Relaxed structures from a DFT study of CH2C adsorbed on Mo/Si-terminated tetragonal MoSi2(110)

They can include metastable forms and reference structures, such as a clean host or a free molecule. Learned potentials proposed many of the starting structures, and made any amorphous part.

A slab (C2H2Mo28Si56), relaxed in rev-vdW-DF2 with the first 42 atoms held:
88
Lattice="12.0174 0 0 -6.0044 10.4182 0 0 0 22.5" pbc="T T F"
Si 10.746 0.245 6
Mo 8.155 0.744 6
Si 5.564 1.243 6
Si 3.021 1.733 6
Mo 0.43 2.232 6
Si 9.857 2.732 6
Si 7.314 3.222 6
Mo 4.723 3.721 6
Si 2.132 4.22 6
Si -0.411 4.71 6
Mo -3.002 5.209 6
Si 6.424 5.708 6
Si 3.881 6.198 6
Mo 1.29 6.697 6
Si -1.301 7.197 6
Si -3.844 7.686 6
Mo 5.583 8.186 6
Si 2.992 8.685 6
Si 0.449 9.175 6
Mo -2.142 9.674 6
Si -4.733 10.173 6
Mo 0 0 8.274
Si 9.426 0.499 8.274
Si 6.884 0.989 8.274
Mo 4.293 1.488 8.274
Si 1.702 1.988 8.274
Si -0.841 2.477 8.274
Mo 8.585 2.977 8.274
Si 5.994 3.476 8.274
Si 3.451 3.966 8.274
Mo 0.86 4.465 8.274
Si -1.731 4.964 8.274
Si 7.744 5.454 8.274
Mo 5.153 5.953 8.274
Si 2.562 6.452 8.274
Si 0.019 6.942 8.274
Mo -2.572 7.441 8.274
Si 6.854 7.941 8.274
Si 4.312 8.431 8.274
Mo 1.721 8.93 8.274
Si -0.871 9.429 8.274
Si -3.413 9.919 8.274
Mo 8.154 0.731 10.502
Mo 0.426 2.23 10.515
Mo 4.725 3.718 10.519
Si -0.402 4.71 10.546
Si 6.415 5.714 10.546
Mo 1.292 6.697 10.52
Mo 5.582 8.185 10.516
Mo -2.14 9.683 10.509
Si 10.746 0.241 10.559
Si 5.568 1.242 10.556
Si 3.017 1.736 10.561
Si 9.853 2.719 10.58
Si 7.312 3.21 10.581
Si 2.134 4.216 10.569
Mo -3.002 5.211 10.571
Si 3.876 6.197 10.57
Si -1.289 7.204 10.588
Si -3.851 7.698 10.586
Si 2.992 8.682 10.567
Si 0.443 9.176 10.571
Si -4.726 10.173 10.569
Mo 4.291 1.49 12.703
Mo 8.572 2.918 12.736
Mo 0.859 4.453 12.715
Mo 5.147 5.952 12.715
Mo 1.726 8.934 12.717
Mo 6.013 10.414 12.713
Si 9.415 0.494 12.789
Si 6.891 0.975 12.79
Si 1.682 1.981 12.809
Si -0.815 2.45 12.842
Si 5.961 3.459 12.848
Si 3.473 3.964 12.826
Si -1.655 4.895 12.83
Si 7.645 5.418 12.829
Si 2.53 6.447 12.838
Si 0.066 6.941 12.845
Mo -2.564 7.484 12.773
Si 6.809 7.951 12.839
Si 4.337 8.426 12.825
Si -0.909 9.433 12.834
Si -3.378 9.913 12.827
C -2.93 5.597 14.02
C -2.733 6.596 14.994
H -1.778 6.665 15.526
H -3.59 7.025 15.524

A slab (C2H2Mo28Si56), relaxed in rev-vdW-DF2 with the first 42 atoms held:
88
Lattice="12.0174 0 0 -6.0044 10.4182 0 0 0 22.5" pbc="T T F"
Si 10.746 0.245 6
Mo 8.155 0.744 6
Si 5.564 1.243 6
Si 3.021 1.733 6
Mo 0.43 2.232 6
Si 9.857 2.732 6
Si 7.314 3.222 6
Mo 4.723 3.721 6
Si 2.132 4.22 6
Si -0.411 4.71 6
Mo -3.002 5.209 6
Si 6.424 5.708 6
Si 3.881 6.198 6
Mo 1.29 6.697 6
Si -1.301 7.197 6
Si -3.844 7.686 6
Mo 5.583 8.186 6
Si 2.992 8.685 6
Si 0.449 9.175 6
Mo -2.142 9.674 6
Si -4.733 10.173 6
Mo 0 0 8.274
Si 9.426 0.499 8.274
Si 6.884 0.989 8.274
Mo 4.293 1.488 8.274
Si 1.702 1.988 8.274
Si -0.841 2.477 8.274
Mo 8.585 2.977 8.274
Si 5.994 3.476 8.274
Si 3.451 3.966 8.274
Mo 0.86 4.465 8.274
Si -1.731 4.964 8.274
Si 7.744 5.454 8.274
Mo 5.153 5.953 8.274
Si 2.562 6.452 8.274
Si 0.019 6.942 8.274
Mo -2.572 7.441 8.274
Si 6.854 7.941 8.274
Si 4.312 8.431 8.274
Mo 1.721 8.93 8.274
Si -0.871 9.429 8.274
Si -3.413 9.919 8.274
Mo 8.156 0.758 10.504
Mo 0.434 2.234 10.523
Mo 4.722 3.717 10.537
Mo -2.998 5.207 10.509
Mo 1.293 6.697 10.543
Mo 5.584 8.19 10.526
Mo -2.147 9.658 10.506
Si 10.746 0.258 10.559
Si 5.568 1.232 10.556
Si 3.019 1.709 10.559
Si 9.858 2.736 10.559
Si 7.307 3.228 10.577
Si 2.136 4.218 10.589
Si -0.405 4.708 10.58
Si 6.435 5.706 10.565
Si 3.882 6.204 10.588
Si -1.3 7.189 10.577
Si -3.852 7.683 10.57
Si 2.995 8.709 10.564
Si 0.442 9.184 10.556
Si -4.735 10.165 10.562
Mo 12.009 0.009 12.707
Mo 4.312 1.431 12.708
Mo 8.598 2.996 12.713
Mo -2.592 7.416 12.719
Mo 1.69 8.985 12.711
Si 9.4 0.512 12.806
Si 6.909 1.044 12.812
Si 1.667 1.947 12.849
Si -0.818 2.511 12.816
Si 3.438 3.712 12.793
Mo 0.887 4.447 12.762
Si -1.746 4.96 12.807
Si 7.719 5.46 12.814
Mo 5.105 5.974 12.769
Si 2.502 6.677 12.793
Si -0.907 9.379 12.811
Si -3.398 9.894 12.808
Si 5.979 3.458 12.874
Si 0.011 6.96 12.878
Si 6.794 7.931 12.857
Si 4.338 8.475 12.851
C 3.17 5.254 13.783
C 4.069 5.589 14.86
H 4.524 4.779 15.438
H 3.907 6.513 15.424
